Relaxed structures: P63/mmc MoS2(0001) on Pm-3m SrTiO3(100)

9 cells of MoS2(0001) on 5 of SrTiO3(100), with [1-100] along [011]; the film is strained by +0.4% and −3.4% in the plane and +1.5% along its normal. The learned potential PET-MAD placed the film on the substrate, for up to three pairs of terminations. DFT then relaxed up to 6 Å on each side of the interface, with the rest of the substrate held and the rest of the film rigid, and the same atoms of each slab alone.

The interface (36 Mo, 75 O, 72 S, 25 Sr and 25 Ti atoms), relaxed in r2SCAN+rVV10:
233
Lattice="3.902 3.902 0 -11.7059 7.804 0 0 0 56" pbc="T T F"
O 0.046 1.98 6.918
O -5.815 3.937 6.912
O -1.913 3.937 6.912
O 1.989 3.937 6.912
O -7.758 5.881 6.918
O -3.856 5.881 6.918
O 0.046 5.881 6.918
O -9.717 7.839 6.912
O -5.815 7.839 6.912
O -7.758 9.783 6.918
Ti -2.012 1.905 7.006
Ti 1.89 1.905 7.006
Ti -5.914 5.806 7.006
Ti -2.012 5.806 7.006
Ti -5.914 9.708 7.006
Sr -3.937 3.886 8.746
Sr -0.035 3.886 8.746
Sr 3.867 3.886 8.746
Sr -7.839 7.787 8.746
Sr -3.937 7.788 8.746
O -1.932 1.957 8.847
O -5.834 5.859 8.847
O -1.932 5.859 8.847
O -9.736 9.761 8.847
O -5.834 9.761 8.847
Ti -1.994 1.948 10.815
Ti 1.908 1.948 10.815
O 0.022 1.952 10.797
O -5.825 3.902 10.798
O -1.923 3.902 10.798
O 1.979 3.903 10.798
Ti -5.896 5.85 10.815
Ti -1.994 5.85 10.815
O -7.782 5.854 10.797
O -3.88 5.854 10.797
O 0.022 5.854 10.797
O -9.727 7.804 10.798
O -5.825 7.805 10.798
O -7.782 9.756 10.797
Ti -5.896 9.752 10.815
Sr 0 0 12.736
O -1.951 1.951 12.736
O 1.951 1.951 12.736
Sr -3.902 3.902 12.736
Sr 0 3.902 12.736
O -5.853 5.853 12.736
O -1.951 5.853 12.736
Sr -7.804 7.804 12.736
Sr -3.902 7.804 12.736
O -5.853 9.755 12.736
Ti -1.951 1.951 14.687
O 0 1.951 14.687
Ti 1.951 1.951 14.687
O -5.853 3.902 14.687
O -1.951 3.902 14.687
O 1.951 3.902 14.687
O -7.804 5.853 14.687
Ti -5.853 5.853 14.687
O -3.902 5.853 14.687
Ti -1.951 5.853 14.687
O 0 5.853 14.687
O -9.755 7.804 14.687
O -5.853 7.804 14.687
O -7.804 9.755 14.687
Ti -5.853 9.755 14.687
Sr 0 0 16.638
O -1.951 1.951 16.638
O 1.951 1.951 16.638
Sr -3.902 3.902 16.638
Sr 0 3.902 16.638
O -5.853 5.853 16.638
O -1.951 5.853 16.638
Sr -7.804 7.804 16.638
Sr -3.902 7.804 16.638
O -5.853 9.755 16.638
Ti -1.951 1.951 18.589
O 0 1.951 18.589
Ti 1.951 1.951 18.589
O -5.853 3.902 18.589
O -1.951 3.902 18.589
O 1.951 3.902 18.589
O -7.804 5.853 18.589
Ti -5.853 5.853 18.589
O -3.902 5.853 18.589
Ti -1.951 5.853 18.589
O 0 5.853 18.589
O -9.755 7.804 18.589
O -5.853 7.804 18.589
O -7.804 9.755 18.589
Ti -5.853 9.755 18.589
Sr -0.001 0.002 20.5
O 1.946 1.946 20.524
O -1.946 1.952 20.523
Sr -3.903 3.904 20.5
Sr 0 3.904 20.5
O -5.856 5.846 20.524
O -1.95 5.856 20.524
Sr -7.804 7.806 20.5
Sr -3.902 7.804 20.5
O -5.846 9.762 20.524
O 0.002 1.941 22.5
Ti -1.952 1.955 22.537
Ti 1.949 1.954 22.538
O -1.936 3.902 22.485
O 1.942 3.903 22.48
O -3.9 5.845 22.483
O -7.803 5.855 22.5
Ti -5.855 5.856 22.538
Ti -1.951 5.857 22.538
O 0.002 5.867 22.483
O -9.747 7.804 22.503
O -5.849 7.805 22.471
O -1.958 7.804 22.5
O -7.801 9.762 22.472
Ti -5.853 9.76 22.536
Sr -3.896 3.907 24.256
Sr 0.002 3.912 24.256
Sr 3.891 3.892 24.254
Sr -7.79 7.821 24.257
Sr -3.917 7.8 24.254
O -1.963 1.947 24.434
O -1.949 5.839 24.434
O -5.835 5.878 24.432
O -5.875 9.726 24.435
O -9.728 9.775 24.432
S 0.801 1.179 27.295
S -1.36 3.347 27.297
S 1.677 4.207 27.291
S -6.563 4.642 27.295
S -3.537 5.518 27.292
S -0.494 6.384 27.296
S -8.73 6.817 27.299
S -5.694 7.678 27.291
S -7.869 9.854 27.291
Mo -0.94 1.603 28.867
Mo 2.097 2.469 28.866
Mo -3.103 3.775 28.868
Mo -0.066 4.641 28.868
Mo -5.275 5.938 28.866
Mo -2.238 6.803 28.867
Mo -10.475 7.239 28.867
Mo -7.435 8.112 28.867
Mo -4.405 8.974 28.867
S 0.803 1.177 30.439
S -1.36 3.348 30.439
S 1.673 4.212 30.44
S -6.566 4.644 30.439
S -3.532 5.514 30.44
S -0.493 6.383 30.439
S -8.73 6.817 30.437
S -5.696 7.682 30.439
S -7.865 9.851 30.439
S -0.952 1.591 33.55
S 2.083 2.459 33.55
S -3.12 3.759 33.55
S -0.085 4.626 33.55
S -5.288 5.927 33.55
S -2.253 6.794 33.55
S -10.491 7.227 33.55
S -7.456 8.095 33.55
S -4.421 8.962 33.55
Mo 0.789 1.165 35.119
Mo -1.378 3.333 35.119
Mo 1.657 4.2 35.119
Mo -6.581 4.633 35.119
Mo -3.546 5.501 35.119
Mo -0.511 6.368 35.119
Mo -8.749 6.801 35.119
Mo -5.714 7.668 35.119
Mo -7.882 9.836 35.119
S -0.953 1.591 36.688
S 2.082 2.458 36.688
S -3.12 3.759 36.688
S -0.086 4.626 36.688
S -5.288 5.926 36.688
S -2.253 6.793 36.688
S -10.491 7.227 36.688
S -7.456 8.094 36.688
S -4.421 8.961 36.688
S 0.786 1.159 39.842
S -1.382 3.327 39.842
S 1.653 4.194 39.842
S -6.585 4.628 39.842
S -3.55 5.495 39.842
S -0.515 6.362 39.842
S -8.752 6.796 39.842
S -5.718 7.663 39.842
S -7.885 9.831 39.842
Mo -0.956 1.586 41.411
Mo 2.079 2.453 41.411
Mo -3.124 3.753 41.411
Mo -0.089 4.62 41.411
Mo -5.292 5.921 41.411
Mo -2.257 6.788 41.411
Mo -10.494 7.222 41.411
Mo -7.46 8.089 41.411
Mo -4.425 8.956 41.411
S 0.787 1.16 42.98
S -1.381 3.328 42.98
S 1.654 4.195 42.98
S -6.583 4.628 42.98
S -3.548 5.496 42.98
S -0.514 6.363 42.98
S -8.751 6.796 42.98
S -5.716 7.663 42.98
S -7.884 9.831 42.98
S -0.945 1.598 46.032
S 2.09 2.465 46.032
S -3.113 3.766 46.032
S -0.078 4.633 46.032
S -5.281 5.934 46.032
S -2.246 6.801 46.032
S -10.483 7.234 46.032
S -7.449 8.101 46.032
S -4.414 8.968 46.032
Mo 0.796 1.17 47.601
Mo -1.371 3.338 47.601
Mo 1.663 4.205 47.601
Mo -6.574 4.639 47.601
Mo -3.539 5.506 47.601
Mo -0.504 6.373 47.601
Mo -8.742 6.806 47.601
Mo -5.707 7.674 47.601
Mo -7.875 9.841 47.601
S -0.944 1.597 49.17
S 2.091 2.465 49.17
S -3.111 3.765 49.17
S -0.077 4.632 49.17
S -5.279 5.933 49.17
S -2.244 6.8 49.17
S -10.482 7.234 49.17
S -7.447 8.101 49.17
S -4.412 8.968 49.17

The strained slab of P63/mmc MoS2(0001) alone (36 Mo and 72 S atoms), relaxed in r2SCAN+rVV10:
108
Lattice="3.902 3.902 0 -11.7059 7.804 0 0 0 35.84" pbc="T T F"
S 0.797 1.176 7.016
S -1.371 3.343 7.017
S 1.664 4.21 7.017
S -6.574 4.644 7.017
S -3.539 5.511 7.016
S -0.504 6.379 7.017
S -8.742 6.812 7.016
S -5.706 7.679 7.016
S -7.875 9.846 7.016
Mo -0.946 1.601 8.586
Mo 2.089 2.468 8.585
Mo -3.114 3.769 8.585
Mo -0.079 4.636 8.585
Mo -5.282 5.937 8.585
Mo -2.247 6.804 8.585
Mo -10.484 7.237 8.585
Mo -7.449 8.104 8.585
Mo -4.414 8.972 8.585
S 0.797 1.177 10.154
S -1.372 3.345 10.154
S 1.663 4.211 10.154
S -6.574 4.645 10.154
S -3.539 5.512 10.154
S -0.505 6.379 10.154
S -8.742 6.813 10.154
S -5.707 7.68 10.154
S -7.874 9.847 10.153
S -0.932 1.608 13.204
S 2.103 2.475 13.204
S -3.1 3.775 13.204
S -0.065 4.642 13.204
S -5.267 5.943 13.204
S -2.233 6.81 13.204
S -10.47 7.244 13.204
S -7.435 8.111 13.204
S -4.4 8.978 13.204
Mo 0.81 1.181 14.773
Mo -1.358 3.349 14.773
Mo 1.677 4.216 14.773
Mo -6.561 4.65 14.773
Mo -3.526 5.517 14.773
Mo -0.491 6.384 14.773
Mo -8.728 6.817 14.773
Mo -5.693 7.685 14.773
Mo -7.861 9.852 14.773
S -0.932 1.607 16.343
S 2.103 2.474 16.343
S -3.1 3.775 16.343
S -0.065 4.642 16.343
S -5.268 5.942 16.343
S -2.233 6.81 16.343
S -10.47 7.243 16.343
S -7.436 8.11 16.343
S -4.401 8.977 16.343
S 0.806 1.176 19.496
S -1.362 3.343 19.496
S 1.673 4.211 19.496
S -6.564 4.644 19.496
S -3.529 5.511 19.496
S -0.494 6.378 19.496
S -8.732 6.812 19.496
S -5.697 7.679 19.496
S -7.865 9.847 19.496
Mo -0.936 1.602 21.065
Mo 2.099 2.469 21.065
Mo -3.103 3.77 21.065
Mo -0.069 4.637 21.065
Mo -5.271 5.937 21.065
Mo -2.236 6.804 21.065
Mo -10.474 7.238 21.065
Mo -7.439 8.105 21.065
Mo -4.404 8.972 21.065
S 0.808 1.176 22.634
S -1.36 3.344 22.634
S 1.675 4.211 22.634
S -6.563 4.645 22.634
S -3.528 5.512 22.634
S -0.493 6.379 22.634
S -8.731 6.812 22.634
S -5.696 7.68 22.634
S -7.864 9.847 22.634
S -0.925 1.614 25.686
S 2.11 2.481 25.686
S -3.093 3.782 25.686
S -0.058 4.649 25.686
S -5.26 5.95 25.686
S -2.225 6.817 25.686
S -10.463 7.25 25.686
S -7.428 8.117 25.686
S -4.393 8.985 25.686
Mo 0.817 1.187 27.255
Mo -1.351 3.354 27.255
Mo 1.684 4.221 27.255
Mo -6.554 4.655 27.255
Mo -3.519 5.522 27.255
Mo -0.484 6.389 27.255
Mo -8.721 6.823 27.255
Mo -5.686 7.69 27.255
Mo -7.854 9.857 27.255
S -0.923 1.614 28.824
S 2.112 2.481 28.824
S -3.091 3.781 28.824
S -0.056 4.649 28.824
S -5.259 5.949 28.824
S -2.224 6.816 28.824
S -10.461 7.25 28.824
S -7.427 8.117 28.824
S -4.392 8.984 28.824

The interface (36 Mo, 75 O, 72 S, 25 Sr and 25 Ti atoms), relaxed in r2SCAN+rVV10:
233
Lattice="3.902 3.902 0 -11.7059 7.804 0 0 0 56" pbc="T T F"
O -1.954 1.948 6.962
O 1.948 1.948 6.962
O -5.856 5.85 6.962
O -1.954 5.85 6.962
O -5.856 9.752 6.962
Sr -3.898 3.904 7.171
Sr 0.004 3.904 7.171
Sr -11.702 7.806 7.171
Sr -7.8 7.806 7.171
Sr -3.898 7.806 7.171
O -0.001 1.949 8.908
Ti -1.95 1.952 8.863
Ti 1.952 1.952 8.863
O -1.952 3.9 8.907
O 1.95 3.9 8.907
O -7.805 5.851 8.908
Ti -5.852 5.854 8.863
O -3.903 5.851 8.908
Ti -1.95 5.854 8.863
O -0.001 5.851 8.908
O -9.756 7.802 8.907
O -5.854 7.802 8.907
O -1.952 7.802 8.907
O -7.805 9.753 8.908
Ti -5.852 9.756 8.863
Sr 0.002 0.001 10.916
O -1.952 1.949 10.874
O 1.95 1.949 10.874
Sr -3.9 3.903 10.916
Sr 0.002 3.903 10.916
O -5.854 5.851 10.874
O -1.952 5.851 10.874
Sr -7.802 7.805 10.916
Sr -3.9 7.805 10.916
O -5.854 9.753 10.874
Ti -1.951 1.951 12.809
O 0 1.951 12.809
Ti 1.951 1.951 12.809
O -5.853 3.902 12.809
O -1.951 3.902 12.809
O 1.951 3.902 12.809
O -7.804 5.853 12.809
Ti -5.853 5.853 12.809
O -3.902 5.853 12.809
Ti -1.951 5.853 12.809
O 0 5.853 12.809
O -9.755 7.804 12.809
O -5.853 7.804 12.809
O -7.804 9.755 12.809
Ti -5.853 9.755 12.809
Sr 0 0 14.76
O -1.951 1.951 14.76
O 1.951 1.951 14.76
Sr -3.902 3.902 14.76
Sr 0 3.902 14.76
O -5.853 5.853 14.76
O -1.951 5.853 14.76
Sr -7.804 7.804 14.76
Sr -3.902 7.804 14.76
O -5.853 9.755 14.76
Ti -1.951 1.951 16.711
O 0 1.951 16.711
Ti 1.951 1.951 16.711
O -5.853 3.902 16.711
O -1.951 3.902 16.711
O 1.951 3.902 16.711
O -7.804 5.853 16.711
Ti -5.853 5.853 16.711
O -3.902 5.853 16.711
Ti -1.951 5.853 16.711
O 0 5.853 16.711
O -9.755 7.804 16.711
O -5.853 7.804 16.711
O -7.804 9.755 16.711
Ti -5.853 9.755 16.711
Sr 0 0 18.662
O -1.951 1.951 18.662
O 1.951 1.951 18.662
Sr -3.902 3.902 18.662
Sr 0 3.902 18.662
O -5.853 5.853 18.662
O -1.951 5.853 18.662
Sr -7.804 7.804 18.662
Sr -3.902 7.804 18.662
O -5.853 9.755 18.662
Ti -1.985 1.97 20.591
O 0.018 1.951 20.594
Ti 1.916 1.972 20.585
O -5.821 3.896 20.593
O -1.942 3.894 20.609
O 1.981 3.893 20.595
O -7.784 5.839 20.597
O 0.018 5.831 20.607
Ti -5.887 5.872 20.582
O -3.885 5.854 20.599
Ti -1.986 5.875 20.594
O -9.737 7.799 20.6
O -5.837 7.793 20.604
O -7.789 9.742 20.607
Ti -5.888 9.775 20.597
O -5.823 9.747 22.548
O -1.916 1.923 22.556
Sr -0.026 3.928 22.645
O -5.832 5.826 22.56
O -1.94 5.857 22.556
Sr -7.831 7.831 22.642
Sr -3.927 7.828 22.648
O -9.75 9.75 22.562
Sr -0.026 0.026 22.653
Sr -3.927 3.928 22.65
Ti -2.011 2.016 24.409
Ti 1.895 2.01 24.405
O -1.917 3.868 24.441
O 0.043 5.82 24.446
Ti -5.914 5.917 24.398
Ti -2.007 5.915 24.416
O -5.814 7.77 24.448
O -7.758 9.726 24.449
Ti -5.91 9.817 24.412
O 0.043 1.92 24.493
O 1.993 3.865 24.489
O -7.763 5.817 24.464
O -3.858 5.828 24.481
O -9.721 7.766 24.46
O -1.915 7.767 24.493
S -0.289 0.293 27.267
S -2.441 2.442 27.267
S 0.576 3.333 27.275
S -4.627 4.635 27.274
S -1.609 5.507 27.259
S -6.778 6.786 27.272
S -3.76 7.665 27.265
S -8.98 8.985 27.264
S -5.927 9.822 27.257
Mo 0.992 1.588 28.849
Mo -4.2 2.888 28.826
Mo -1.165 3.756 28.831
Mo 1.874 4.611 28.848
Mo -3.343 5.927 28.845
Mo -8.535 7.226 28.819
Mo -5.496 8.085 28.839
Mo -7.672 10.261 28.833
Mo -6.37 5.047 28.85
S -0.289 0.286 30.421
S -2.458 2.464 30.404
S 0.568 3.33 30.418
S -4.624 4.621 30.415
S -1.589 5.501 30.402
S -6.8 6.8 30.407
S -3.764 7.663 30.422
S -8.959 8.962 30.404
S -5.922 9.838 30.396
S 0.996 1.583 33.547
S -4.206 2.884 33.547
S -1.171 3.751 33.547
S 1.864 4.618 33.547
S -6.374 5.052 33.547
S -3.339 5.919 33.547
S -8.542 7.22 33.547
S -5.507 8.087 33.547
S -7.675 10.255 33.547
Mo -0.297 0.29 35.116
Mo -2.465 2.458 35.116
Mo 0.57 3.325 35.116
Mo -4.632 4.625 35.116
Mo -1.597 5.493 35.116
Mo -6.8 6.793 35.116
Mo -3.765 7.66 35.116
Mo -8.968 8.961 35.116
Mo -5.933 9.828 35.116
S 0.996 1.583 36.686
S -4.207 2.883 36.686
S -1.172 3.751 36.686
S 1.863 4.618 36.686
S -6.374 5.051 36.686
S -3.339 5.918 36.686
S -8.542 7.219 36.686
S -5.507 8.086 36.686
S -7.675 10.254 36.686
S -0.3 0.284 39.839
S -2.468 2.452 39.839
S 0.567 3.319 39.839
S -4.636 4.62 39.839
S -1.601 5.487 39.839
S -6.804 6.788 39.839
S -3.769 7.655 39.839
S -8.972 8.955 39.839
S -5.937 9.822 39.839
Mo 0.993 1.578 41.409
Mo -4.21 2.878 41.409
Mo -1.175 3.745 41.409
Mo 1.86 4.613 41.409
Mo -6.378 5.046 41.409
Mo -3.343 5.913 41.409
Mo -8.546 7.214 41.409
Mo -5.511 8.081 41.409
Mo -7.678 10.249 41.409
S -0.299 0.285 42.978
S -2.467 2.453 42.978
S 0.568 3.32 42.978
S -4.635 4.62 42.978
S -1.6 5.488 42.978
S -6.802 6.788 42.978
S -3.767 7.655 42.978
S -8.97 8.956 42.978
S -5.935 9.823 42.978
S 1.004 1.59 46.03
S -4.199 2.891 46.03
S -1.164 3.758 46.03
S 1.871 4.625 46.03
S -6.367 5.059 46.03
S -3.332 5.926 46.03
S -8.535 7.226 46.03
S -5.5 8.093 46.03
S -7.668 10.261 46.03
Mo -0.29 0.295 47.598
Mo -2.458 2.463 47.598
Mo 0.577 3.33 47.598
Mo -4.625 4.631 47.598
Mo -1.59 5.498 47.598
Mo -6.793 6.798 47.598
Mo -3.758 7.666 47.598
Mo -8.961 8.966 47.598
Mo -5.926 9.833 47.598
S 1.005 1.59 49.167
S -4.198 2.89 49.167
S -1.163 3.757 49.167
S 1.872 4.624 49.167
S -6.365 5.058 49.167
S -3.33 5.925 49.167
S -8.533 7.226 49.167
S -5.498 8.093 49.167
S -7.666 10.261 49.167
